Relaxed crystal structures

LaC6O (P-3m1), relaxed in r2SCAN:
{"group": "P-3m1", "cell": {"a": 4.265, "c": 11.243}, "sites": [["La", "2d", "1/3", "2/3", 0.1278], ["O", "2d", "1/3", "2/3", 0.9195], ["C", "12j", 0.3334, -0.0001, 0.3579]]}

Ti4B4CO (R3m), relaxed in r2SCAN:
{"group": "R3m", "cell": {"a": 3.018, "c": 34.624}, "sites": [["Ti", "3a", 0, 0, 0], ["Ti", "3a", 0, 0, 0.0914], ["Ti", "3a", 0, 0, 0.1857], ["Ti", "3a", 0, 0, 0.5871], ["B", "3a", 0, 0, 0.7113], ["B", "3a", 0, 0, 0.3786], ["B", "3a", 0, 0, 0.8043], ["B", "3a", 0, 0, 0.4714], ["C", "3a", 0, 0, 0.8888], ["O", "3a", 0, 0, 0.2936]]}

Ti3VB4CO (R3m), relaxed in r2SCAN:
{"group": "R3m", "cell": {"a": 3.011, "c": 33.899}, "sites": [["Ti", "3a", 0, 0, 0], ["V", "3a", 0, 0, 0.0894], ["Ti", "3a", 0, 0, 0.1819], ["Ti", "3a", 0, 0, 0.5849], ["B", "3a", 0, 0, 0.7114], ["B", "3a", 0, 0, 0.3783], ["B", "3a", 0, 0, 0.8006], ["B", "3a", 0, 0, 0.4674], ["C", "3a", 0, 0, 0.8863], ["O", "3a", 0, 0, 0.2924]]}

Sc4B4CO (R3m), relaxed in PBEsol:
{"group": "R3m", "cell": {"a": 3.154, "c": 36.774}, "sites": [["Sc", "3a", 0, 0, 0], ["Sc", "3a", 0, 0, 0.0943], ["Sc", "3a", 0, 0, 0.1913], ["Sc", "3a", 0, 0, 0.5936], ["B", "3a", 0, 0, 0.7126], ["B", "3a", 0, 0, 0.3806], ["B", "3a", 0, 0, 0.8071], ["B", "3a", 0, 0, 0.4739], ["C", "3a", 0, 0, 0.8928], ["O", "3a", 0, 0, 0.2984]]}

Ti4B2C2O (P-3m1), relaxed in r2SCAN:
{"group": "P-3m1", "cell": {"a": 3.038, "c": 10.75}, "sites": [["Ti", "2d", "1/3", "2/3", 0.1292], ["Ti", "2c", 0, 0, 0.3472], ["B", "2d", "1/3", "2/3", 0.4983], ["C", "2d", "1/3", "2/3", 0.77], ["O", "1a", 0, 0, 0]]}

Zr4B2C2O (P-3m1), relaxed in PBEsol:
{"group": "P-3m1", "cell": {"a": 3.24, "c": 11.575}, "sites": [["Zr", "2d", "1/3", "2/3", 0.1265], ["Zr", "2c", 0, 0, 0.3486], ["B", "2d", "1/3", "2/3", 0.499], ["C", "2d", "1/3", "2/3", 0.7711], ["O", "1a", 0, 0, 0]]}

Ti4SiC2O (P63/mmc), relaxed in r2SCAN:
{"group": "P6_3/mmc", "cell": {"a": 3.027, "c": 22.911}, "sites": [["Ti", "4f", "1/3", "2/3", 0.0595], ["Ti", "4e", 0, 0, 0.1612], ["Si", "2c", "1/3", "2/3", 0.25], ["C", "4f", "2/3", "1/3", 0.1096], ["O", "2a", 0, 0, 0]]}

Ti6B2C3O2 (R-3m), relaxed in r2SCAN:
{"group": "R-3m", "cell": {"a": 3.034, "c": 47.343}, "sites": [["Ti", "6c", 0, 0, 0.3093], ["Ti", "6c", 0, 0, 0.0823], ["Ti", "6c", 0, 0, 0.4653], ["B", "6c", 0, 0, 0.1662], ["C", "3a", 0, 0, 0], ["C", "6c", 0, 0, 0.228], ["O", "6c", 0, 0, 0.3867]]}

Ti4B2C2O (P63/mmc), relaxed in r2SCAN:
{"group": "P6_3/mmc", "cell": {"a": 3.038, "c": 21.492}, "sites": [["Ti", "4f", "1/3", "2/3", 0.0646], ["Ti", "4e", 0, 0, 0.1736], ["B", "2c", "1/3", "2/3", 0.25], ["B", "2d", "1/3", "2/3", 0.75], ["C", "4f", "2/3", "1/3", 0.1149], ["O", "2a", 0, 0, 0]]}

Ti4B2C2O (P-6m2), relaxed in r2SCAN:
{"group": "P-6m2", "cell": {"a": 3.031, "c": 10.843}, "sites": [["Ti", "2h", "1/3", "2/3", 0.1322], ["Ti", "2g", 0, 0, 0.3484], ["B", "1d", "1/3", "2/3", 0.5], ["B", "1f", "2/3", "1/3", 0.5], ["C", "2i", "2/3", "1/3", 0.232], ["O", "1a", 0, 0, 0]]}
